Relaxed structures from a DFT study of interstitial H in amorphous In-Zn oxide (In:Zn = 1:1)

They can include metastable forms and reference structures, such as a clean host or a free molecule. Learned potentials proposed many of the starting structures, and made any amorphous part.

A periodic cell (HIn36O90Zn36, charge -1), relaxed in HSE06:
163
Lattice="12.6765 0 0 0 12.6765 0 0 0 12.6765" pbc="T T T"
O 0.021 1.503 0.042
Zn 12.523 10.974 0.105
In 7.875 3.154 0.153
O 11.754 4.958 0.162
O 11.447 9.252 0.167
Zn 1.866 1.694 0.537
In 1.042 5.323 0.836
O 0.849 7.477 0.799
Zn 7.098 10.333 0.821
O 5.625 6.577 0.963
In 4.293 4.942 1.126
O 3.465 9.872 1.336
O 8.454 4.686 1.417
Zn 7.589 6.38 1.417
O 9.725 0.306 1.627
Zn 10.371 4.923 1.62
Zn 2.368 8.295 1.622
Zn 11.684 0.964 1.655
Zn 11.875 8.084 1.739
O 8.91 9.683 1.668
O 4.903 1.201 1.759
O 1.843 3.301 1.801
In 4.036 11.896 1.799
O 2.353 0.427 1.936
O 10.995 2.944 1.858
O 12.279 11.709 1.861
O 7.53 2.221 2.045
O 6.174 11.321 2.134
O 10.427 6.838 2.188
O 3.251 6.531 2.269
Zn 6.687 0.549 2.384
In 10.333 11.114 2.513
Zn 5.115 7.394 2.616
Zn 9.419 2.086 2.681
Zn 3.445 2.331 2.703
O 0.421 5.519 2.753
O 4.772 3.947 2.923
Zn 1.024 12.45 3.078
In 0.125 3.424 3.248
O 7.437 7.078 3.241
O 11.239 9.284 3.243
Zn 6.806 3.512 3.285
In 9.2 8.327 3.296
O 1.708 8.605 3.482
O 12.484 1.351 3.608
Zn 11.36 6.212 3.844
O 5.029 8.773 3.857
Zn 3.251 9.68 3.888
In 1.891 6.434 4.005
O 4.025 11.497 3.982
O 11.072 4.321 4.128
In 6.3 10.531 4.115
Zn 0.17 9.565 4.312
O 6.669 0.091 4.363
O 8.579 2.574 4.419
O 8.298 9.911 4.427
O 10.303 11.995 4.405
O 3.402 1.92 4.611
O 0.873 11.415 4.702
Zn 4.549 4.662 4.819
O 1.302 4.198 4.914
O 6.531 4.566 4.902
O 9.784 7.1 4.963
In 7.913 6.152 5.089
O 0.045 6.851 5.075
In 4.834 0.639 5.16
O 3.67 6.372 5.215
In 11.883 0.324 5.395
In 8.006 1.074 5.716
In 10.118 3.485 5.669
In 4.761 8.1 5.923
In 9.437 10.87 5.926
O 2.981 9.316 5.963
In 2.123 2.754 6.079
O 6.027 9.903 6.113
In 2.441 11.375 6.119
Zn 0.191 5.265 6.203
Zn 11.106 7.838 6.197
O 12.507 9.198 6.225
O 1.01 1.004 6.306
O 10.186 1.524 6.313
O 6.731 7.261 6.409
O 6.174 1.952 6.561
O 3.866 3.875 6.646
O 8.748 4.788 6.569
Zn 7.043 3.792 6.721
Zn 1.511 8.266 6.724
O 4.284 12.141 6.747
O 7.983 12.08 6.941
Zn 7.595 8.945 7.025
O 11.495 4.26 7.103
O 9.514 9.153 7.132
O 10.97 11.87 7.086
O 1.464 6.306 7.303
Zn 12.183 10.488 7.565
In 5.997 11.305 7.667
O 1.257 11.424 7.822
In 3.282 5.497 7.862
Zn 9.981 5.488 8.017
O 11.347 7.024 8.016
O 4.457 7.306 7.979
In 4.808 2.609 8.171
O 1.458 3.078 8.16
In 9.976 0.681 8.28
O 6.201 4.553 8.279
In 1.25 0.86 8.383
In 6.462 6.651 8.419
O 3.359 1.189 8.64
O 8.521 2.134 8.719
O 1.736 8.657 8.729
O 6.623 9.496 8.7
O 8.545 6.773 8.828
Zn 0.489 7.103 8.847
In 12.216 3.454 8.893
O 11.86 1.359 9.149
In 10.136 8.325 9.08
Zn 3.649 8.575 9.261
O 11.792 9.903 9.399
O 3.927 4.18 9.494
H 2.449 5.982 9.542
O 6.036 12.146 9.58
O 10.587 4.565 9.711
In 1.321 10.474 9.748
Zn 7.282 1.047 9.871
O 3.525 10.528 9.892
O 9.078 12.422 9.932
O 5.658 2.179 10.073
Zn 9.28 3.172 10.125
Zn 10.435 11.019 10.236
In 3.766 12.647 10.22
O 1.457 12.589 10.275
O 9.094 9.541 10.361
In 5.861 4.273 10.473
O 6.223 6.398 10.498
In 7.176 10.527 10.46
In 2.391 3.52 10.651
O 0.384 3.655 10.793
O 0.483 6.837 10.75
In 8.412 6.312 10.903
Zn 12.456 0.671 10.991
O 7.939 4.308 11.037
O 10.291 7.222 11.025
Zn 11.564 5.714 11.059
Zn 2.473 6.622 11.056
O 3.767 8.01 11.218
O 3.146 1.933 11.737
O 11.21 12.015 11.697
Zn 0.218 8.396 11.814
O 1.312 10.05 11.805
O 9.788 2.35 11.878
Zn 5.719 7.64 11.945
O 7.268 1.26 12.019
O 5.946 9.597 12.003
In 3.78 10.018 11.957
In 9.26 0.265 12.172
O 8.254 11.11 12.193
O 4.331 12.15 12.195
O 2.729 5.074 12.289
In 5.17 1.584 12.357
Zn 11.56 3.056 12.439
In 9.476 8.941 12.376
O 7.951 7.523 12.54
O 5.576 3.716 12.558

A periodic cell (HIn36O90Zn36, charge -1), relaxed in r2SCAN:
163
Lattice="12.6765 0 0 0 12.6765 0 0 0 12.6765" pbc="T T T"
O 12.051 4.896 0.014
Zn 12.517 11.06 0.111
O 12.627 1.398 0.283
O 11.523 9.272 0.256
Zn 1.8 1.732 0.535
O 8.71 5.043 0.536
In 1.297 5.36 0.814
Zn 7.073 10.275 0.8
In 4.229 5.061 0.989
O 5.655 6.636 0.973
O 0.946 7.543 1.04
Zn 10.524 5.055 1.304
Zn 7.641 6.423 1.348
O 3.558 9.829 1.472
O 9.607 0.375 1.667
O 8.871 9.651 1.744
Zn 11.567 0.961 1.79
O 4.975 1.236 1.792
O 10.956 3.129 1.801
O 1.874 3.276 1.825
Zn 2.519 8.236 1.843
In 4.072 11.916 1.828
O 2.371 0.419 1.915
O 7.553 2.452 1.909
Zn 11.945 8.123 1.861
O 12.211 11.685 1.903
O 6.217 11.362 2.108
Zn 6.837 0.628 2.241
O 10.482 6.815 2.181
In 10.276 11.101 2.482
Zn 9.418 2.295 2.61
Zn 3.478 2.391 2.634
O 3.449 6.539 2.617
O 4.846 3.99 2.749
O 0.477 5.505 2.727
Zn 5.331 7.438 2.681
Zn 1.024 12.414 3.005
In 0.152 3.445 3.228
O 7.444 6.972 3.209
In 9.225 8.258 3.335
O 11.202 9.275 3.343
Zn 6.763 3.469 3.357
O 12.478 1.365 3.584
O 1.759 8.554 3.668
Zn 11.358 6.098 3.83
O 5.091 8.827 3.915
Zn 3.28 9.704 3.971
In 6.371 10.577 4.079
O 4.017 11.56 4.084
O 6.78 0.123 4.242
O 11.144 4.238 4.231
In 1.856 6.375 4.154
O 8.533 2.685 4.331
Zn 4.604 5.059 4.313
O 10.204 12.048 4.348
Zn 0.181 9.533 4.356
O 3.467 1.999 4.525
O 8.263 9.746 4.594
O 0.832 11.38 4.623
O 6.433 4.623 4.893
In 4.925 0.709 4.99
O 1.361 4.219 4.963
O 9.79 7.004 4.991
O 12.657 6.731 5.144
In 7.889 6.126 5.177
In 11.897 0.306 5.32
O 3.783 6.314 5.459
In 8.105 1.082 5.603
In 10.037 3.53 5.734
In 9.567 10.83 5.891
In 4.795 8.236 6.005
O 3.028 9.461 6.042
In 2.164 2.687 6.059
O 6.003 10.087 6.11
In 2.442 11.56 6.067
O 1.206 0.796 6.186
O 10.175 1.515 6.24
Zn 11.16 7.743 6.238
Zn 0.218 5.208 6.333
O 12.589 9.1 6.251
O 6.293 1.974 6.439
O 6.764 7.39 6.403
O 8.6 4.741 6.684
Zn 6.748 3.906 6.808
Zn 1.623 8.281 6.827
Zn 7.704 9.052 6.777
O 8.119 12.099 6.923
O 4.369 12.558 6.86
O 11.088 11.848 6.999
O 3.817 3.48 7.058
O 9.623 9.128 7.123
O 11.399 4.305 7.169
O 1.716 6.252 7.297
Zn 12.221 10.412 7.54
In 3.726 5.514 7.616
In 6.09 11.365 7.689
O 1.315 11.319 7.832
In 4.771 1.838 7.977
O 1.206 2.799 8.007
O 4.49 7.541 8.039
O 5.847 5.035 8.132
Zn 9.955 5.491 8.102
O 11.418 7.003 8.093
In 9.805 0.545 8.191
In 0.962 0.682 8.334
H 1.258 5.011 8.524
In 6.557 7.101 8.564
O 8.448 2.086 8.67
O 6.785 9.465 8.659
O 1.714 8.571 8.801
O 8.622 6.771 8.931
O 11.64 1.208 9.01
O 3.032 1.269 8.997
In 12.046 3.353 8.952
Zn 0.542 6.987 8.953
In 10.163 8.305 9.13
O 0.816 4.942 9.387
Zn 3.601 8.589 9.381
O 11.791 9.923 9.39
O 6.074 12.212 9.545
O 5.516 2.341 9.844
In 1.233 10.36 9.813
Zn 7.184 1.166 9.877
O 10.549 4.585 9.851
O 3.516 4.882 9.928
O 8.979 12.322 9.929
In 2.266 3.14 10.033
Zn 9.252 3.137 10.032
O 3.447 10.527 10.002
Zn 10.479 11.062 10.243
In 5.662 4.423 10.26
O 1.192 12.453 10.316
O 9.168 9.565 10.409
In 7.289 10.618 10.445
In 3.312 12.626 10.548
O 6.294 6.477 10.555
O 7.765 4.214 10.714
O 0.331 2.738 10.772
O 0.745 6.914 10.949
Zn 11.717 5.823 11.025
Zn 12.373 0.827 11.05
In 8.49 6.163 11.065
Zn 2.642 6.286 11.119
O 10.357 7.209 11.114
O 3.745 7.901 11.266
O 3.074 1.942 11.716
O 11.176 12.067 11.72
O 9.758 2.354 11.825
O 7.156 1.291 11.936
O 1.382 10.122 11.938
Zn 5.795 7.703 11.954
Zn 0.432 8.414 12.039
O 5.928 9.661 11.956
In 3.754 9.938 12.05
In 9.229 0.3 12.166
O 8.273 11.13 12.273
O 4.288 12.135 12.312
In 5.088 1.657 12.359
Zn 11.6 2.997 12.422
O 5.516 3.785 12.421
In 9.561 8.935 12.405
O 7.931 7.663 12.522
In 7.791 3.251 12.624

A periodic cell (HIn36O90Zn36, charge -1), relaxed in HSE06:
163
Lattice="12.6765 0 0 0 12.6765 0 0 0 12.6765" pbc="T T T"
O 12.059 4.893 0.03
Zn 12.508 11.042 0.1
O 11.527 9.244 0.24
O 12.63 1.401 0.275
Zn 1.801 1.731 0.548
O 8.696 5.018 0.562
In 1.298 5.347 0.841
Zn 7.09 10.299 0.787
In 4.231 5.062 0.993
O 5.648 6.635 0.977
O 0.963 7.528 1.047
Zn 10.515 5.044 1.313
Zn 7.637 6.418 1.347
O 3.562 9.83 1.439
O 9.629 0.363 1.662
O 8.91 9.65 1.711
Zn 11.58 0.951 1.786
O 4.967 1.225 1.776
O 10.957 3.12 1.822
O 1.855 3.263 1.846
Zn 11.947 8.105 1.849
In 4.077 11.904 1.816
O 2.387 0.409 1.92
O 7.547 2.442 1.907
Zn 2.53 8.237 1.854
O 12.226 11.673 1.895
O 6.223 11.352 2.118
O 10.485 6.806 2.194
Zn 6.814 0.627 2.255
In 10.301 11.091 2.471
Zn 9.407 2.271 2.607
O 3.465 6.535 2.647
Zn 3.471 2.38 2.651
O 4.838 3.985 2.743
O 0.488 5.498 2.745
Zn 5.338 7.445 2.688
Zn 1.027 12.42 3.008
In 0.143 3.443 3.242
O 7.463 6.994 3.207
In 9.237 8.273 3.327
O 11.218 9.265 3.328
Zn 6.762 3.474 3.355
O 12.478 1.362 3.596
O 1.775 8.555 3.678
Zn 11.353 6.098 3.852
O 5.097 8.829 3.932
Zn 3.286 9.712 4.002
In 6.369 10.58 4.084
O 4.045 11.554 4.061
O 11.146 4.235 4.247
In 1.854 6.383 4.152
O 6.762 0.135 4.258
O 8.52 2.683 4.335
Zn 4.599 5.069 4.306
O 10.262 12.006 4.338
Zn 0.188 9.54 4.357
O 3.469 1.986 4.544
O 8.271 9.776 4.56
O 0.87 11.379 4.629
O 6.439 4.659 4.874
In 4.903 0.68 4.993
O 1.359 4.202 4.97
O 9.785 7.03 4.989
In 7.894 6.152 5.174
O 12.671 6.732 5.152
In 11.897 0.301 5.32
O 3.777 6.322 5.468
In 8.064 1.113 5.626
In 10.033 3.524 5.735
In 9.546 10.854 5.88
In 4.803 8.24 6.011
In 2.158 2.679 6.061
O 3.042 9.475 6.06
O 6.013 10.092 6.114
In 2.425 11.555 6.103
O 1.195 0.796 6.199
O 10.148 1.511 6.224
Zn 11.165 7.757 6.241
Zn 0.224 5.2 6.331
O 12.592 9.111 6.252
O 6.269 1.991 6.447
O 6.769 7.397 6.409
O 8.603 4.751 6.659
Zn 6.737 3.932 6.788
Zn 1.623 8.289 6.832
Zn 7.704 9.057 6.811
O 8.105 12.111 6.899
O 4.359 12.551 6.861
O 11.073 11.859 6.987
O 3.797 3.486 7.06
O 9.622 9.163 7.125
O 11.398 4.294 7.164
O 1.72 6.249 7.314
Zn 12.194 10.418 7.542
In 3.721 5.518 7.606
In 6.101 11.367 7.683
O 1.292 11.33 7.843
In 4.747 1.849 7.969
O 1.217 2.792 8.011
O 4.492 7.544 8.033
O 5.831 5.043 8.127
Zn 9.959 5.488 8.104
O 11.4 7.017 8.097
In 9.813 0.556 8.184
In 0.958 0.69 8.341
H 1.263 5.039 8.525
In 6.547 7.089 8.56
O 8.466 2.081 8.679
O 6.791 9.468 8.662
O 1.708 8.581 8.803
In 12.061 3.357 8.942
O 8.61 6.778 8.926
O 11.645 1.224 8.989
O 3.034 1.261 9.01
Zn 0.533 6.994 8.954
In 10.145 8.308 9.13
O 0.813 4.939 9.377
Zn 3.595 8.602 9.373
O 11.786 9.914 9.39
O 6.112 12.198 9.525
O 5.522 2.357 9.805
O 10.559 4.566 9.837
In 1.225 10.363 9.809
Zn 7.178 1.171 9.868
O 3.513 4.864 9.931
O 9.01 12.315 9.904
In 2.264 3.136 10.03
O 3.434 10.544 10.007
Zn 9.252 3.135 10.053
In 5.659 4.417 10.255
Zn 10.479 11.053 10.256
O 1.177 12.453 10.309
O 9.172 9.551 10.437
In 7.301 10.619 10.439
O 6.288 6.468 10.542
In 3.271 12.632 10.572
O 7.762 4.221 10.726
O 0.338 2.74 10.759
O 0.748 6.902 10.945
Zn 12.367 0.834 11.046
Zn 11.721 5.805 11.031
In 8.474 6.162 11.05
Zn 2.649 6.288 11.104
O 10.34 7.179 11.102
O 3.749 7.909 11.254
O 3.079 1.938 11.715
O 11.173 12.072 11.724
O 9.75 2.347 11.841
O 7.14 1.316 11.924
Zn 5.795 7.696 11.95
O 5.941 9.656 11.946
O 1.376 10.119 11.916
Zn 0.463 8.401 12.046
In 3.776 9.941 12.031
In 9.235 0.306 12.162
O 8.243 11.181 12.247
O 4.28 12.133 12.303
In 5.084 1.662 12.364
Zn 11.6 2.997 12.444
O 5.505 3.784 12.413
In 9.58 8.881 12.402
O 7.939 7.64 12.512
In 7.778 3.25 12.626

A periodic cell (In36O90Zn36), relaxed in r2SCAN:
162
Lattice="12.6765 0 0 0 12.6765 0 0 0 12.6765" pbc="T T T"
O 11.834 4.903 0.004
Zn 12.549 11.05 0.127
O 11.548 9.288 0.257
O 0.097 1.591 0.401
Zn 1.931 2.073 0.435
O 8.659 4.997 0.562
O 2.468 4.048 0.658
In 1.014 5.574 0.748
Zn 7.136 10.236 0.794
O 5.628 6.528 0.99
In 4.323 4.862 1.217
O 0.854 7.647 1.346
Zn 10.425 5.05 1.358
Zn 7.609 6.391 1.355
O 3.516 9.882 1.402
O 9.639 0.364 1.654
O 5.074 1.144 1.699
O 8.937 9.633 1.696
Zn 11.594 0.977 1.756
In 4.084 11.909 1.763
O 2.451 0.742 1.943
O 7.534 2.418 1.933
O 10.905 3.081 1.853
Zn 2.538 8.317 1.919
O 12.289 11.735 1.916
Zn 11.842 8.253 1.959
O 6.25 11.308 2.082
Zn 6.894 0.548 2.229
O 10.449 6.852 2.196
O 3.34 6.49 2.438
In 10.309 11.123 2.477
Zn 9.375 2.225 2.645
Zn 3.669 2.126 2.738
O 0.51 5.279 2.719
Zn 5.236 7.323 2.71
O 4.737 3.768 3.005
Zn 1.1 12.559 2.999
O 7.411 6.946 3.214
In 9.154 8.277 3.332
Zn 6.79 3.385 3.449
In 12.499 3.463 3.397
O 11.18 9.353 3.445
O 12.474 1.389 3.623
O 1.839 8.544 3.784
Zn 11.273 6.189 3.871
O 5.043 8.763 3.902
In 6.327 10.531 4.05
O 4.104 11.528 3.969
In 1.882 6.322 4.099
Zn 3.278 9.759 4.085
O 6.78 0.086 4.237
O 10.814 4.361 4.184
O 10.185 12.067 4.346
O 8.504 2.612 4.37
Zn 0.24 9.561 4.37
O 3.358 1.79 4.617
O 8.236 9.766 4.55
O 0.954 11.417 4.579
Zn 4.522 4.525 4.838
In 4.932 0.599 5.027
O 1.223 4.12 4.972
O 6.471 4.544 4.965
O 9.739 7.071 5.007
O 12.668 6.713 5.072
In 7.868 6.108 5.173
In 11.855 0.295 5.343
O 3.774 6.242 5.379
In 8.084 1.019 5.631
In 9.974 3.505 5.794
In 9.531 10.812 5.867
In 4.793 8.162 5.969
In 2.06 2.639 6.085
O 5.997 10.039 6.1
O 10.166 1.493 6.244
Zn 11.141 7.79 6.214
O 3.064 9.492 6.155
In 2.391 11.568 6.182
O 1.077 0.791 6.285
O 12.616 9.104 6.26
O 6.251 1.934 6.433
Zn 0.229 5.241 6.354
O 6.758 7.358 6.422
O 3.863 3.568 6.728
O 8.589 4.763 6.725
Zn 7.688 9.025 6.815
Zn 6.82 3.856 6.896
Zn 1.642 8.307 6.868
O 8.089 12.051 6.939
O 4.325 12.481 6.871
O 11.052 11.817 6.992
O 11.408 4.303 7.114
O 9.606 9.138 7.132
O 1.728 6.293 7.197
In 3.669 5.514 7.607
Zn 12.167 10.389 7.562
In 6.05 11.304 7.701
In 4.707 1.9 7.899
O 1.248 11.301 7.898
O 11.38 7.003 8.024
O 4.473 7.509 8.011
O 1.252 2.923 8.062
O 5.806 4.986 8.135
Zn 9.931 5.511 8.087
In 9.809 0.526 8.194
In 0.892 0.714 8.409
O 8.381 2.042 8.598
In 6.541 7.06 8.58
O 6.758 9.432 8.683
Zn 0.553 6.77 8.762
O 2.996 1.26 8.876
In 12.033 3.445 8.949
O 11.609 1.292 8.968
O 8.607 6.796 8.955
O 1.666 8.408 8.95
In 10.178 8.299 9.139
Zn 3.651 8.675 9.28
O 11.779 9.913 9.418
O 0.524 5.1 9.65
O 6.059 12.166 9.556
Zn 7.136 1.135 9.82
O 5.478 2.338 9.773
O 10.391 4.543 9.787
O 3.497 4.903 9.833
In 1.205 10.313 9.837
O 3.428 10.525 9.936
O 9.021 12.31 9.933
Zn 9.192 3.057 9.995
In 2.182 3.249 10.045
In 5.663 4.394 10.272
Zn 10.508 11.065 10.313
O 1.194 12.441 10.344
In 3.323 12.633 10.446
O 9.2 9.55 10.453
In 7.312 10.591 10.454
O 6.296 6.415 10.559
O 7.741 4.154 10.725
Zn 2.735 6.449 10.739
O 0.301 2.715 10.772
Zn 11.832 5.756 10.918
In 8.567 6.073 11.037
O 10.457 7.157 11.077
Zn 12.474 0.854 11.182
O 3.864 7.939 11.173
O 3.117 1.908 11.553
O 1.084 6.684 11.593
O 9.745 2.338 11.823
O 11.236 12.131 11.763
O 7.151 1.285 11.872
O 1.4 10.094 11.942
Zn 5.834 7.647 11.961
O 5.973 9.615 11.973
In 3.813 9.937 11.993
In 9.224 0.304 12.142
Zn 0.541 8.39 12.21
In 5.096 1.61 12.278
O 8.256 11.173 12.263
O 4.247 12.116 12.256
Zn 11.536 3.01 12.421
In 9.618 8.817 12.397
O 5.511 3.733 12.455
O 7.967 7.575 12.496
In 7.768 3.214 12.639
